Relaxed surfaces of Ta2HgC (P63/mmc)

Miller indices refer to the conventional cell with roughly a = 3.1 Å, c = 14.2 Å. A slab's termination, or an adsorbate's site, needn't be the most stable one. Unless it was free, the lattice is the bulk crystal's, which may come from another functional.

A (0001) slab (2 C, 2 Hg and 4 Ta atoms), relaxed in r2SCAN+rVV10 with the first 3 atoms held:
8
Lattice="3.1484 0 0 -1.5742 2.7266 0 0 0 26.7347" pbc="T T F"
Hg 0 1.818 12.182
Ta 1.574 0.909 14.553
C 0 0 15.733
Ta 0 1.818 7.447
C 0 0 8.629
Ta 1.574 0.909 9.819
Ta 0 1.818 16.922
Hg 1.574 0.909 19.283

A (0001) slab (4 C, 4 Hg and 8 Ta atoms), relaxed in r2SCAN+rVV10:
16
Lattice="3.1484 0 0 0 5.4531 0 0 0 29.1057" pbc="T T F"
Hg 1.574 3.604 7.462
Ta 1.574 1.045 9.823
Ta 0 3.76 9.815
C 0 0.137 10.999
C 1.574 2.858 11.021
Ta 0 1.95 12.19
Ta 1.574 4.683 12.184
Hg 0 3.774 14.549
Hg 1.574 1.048 14.557
Ta 0 1.957 16.922
Ta 1.574 4.677 16.915
C 0 0.132 18.085
C 1.574 2.864 18.107
Ta 1.574 1.034 19.291
Ta 0 3.772 19.283
Hg 0 0.878 21.644

A (10-10) slab (8 C, 8 Hg and 16 Ta atoms), relaxed in r2SCAN+rVV10:
32
Lattice="3.1484 0 0 0 14.2057 0 0 0 26.7151" pbc="T T F"
Hg 1.574 10.654 7.502
Ta 0 8.334 8.623
Ta 0 12.974 8.623
C 1.574 0.086 9.177
C 1.574 7.017 9.177
Ta 0 1.135 10.21
Ta 0 5.968 10.21
Hg 0 10.654 10.354
Hg 1.574 3.551 10.879
Ta 1.574 8.304 11.108
Ta 1.574 13.005 11.108
C 0 0.009 12.025
C 0 7.094 12.025
Ta 1.574 1.187 12.913
Ta 1.574 5.916 12.913
Hg 1.574 10.654 13.024
Hg 0 3.551 13.692
Ta 0 8.29 13.802
Ta 0 13.018 13.802
C 1.574 7.111 14.69
C 1.574 14.197 14.69
Ta 0 1.201 15.607
Ta 0 5.902 15.607
Hg 0 10.654 15.836
Hg 1.574 3.551 16.361
Ta 1.574 8.238 16.506
Ta 1.574 13.07 16.506
C 0 7.189 17.539
C 0 14.12 17.539
Ta 1.574 1.231 18.092
Ta 1.574 5.871 18.092
Hg 0 3.551 19.213
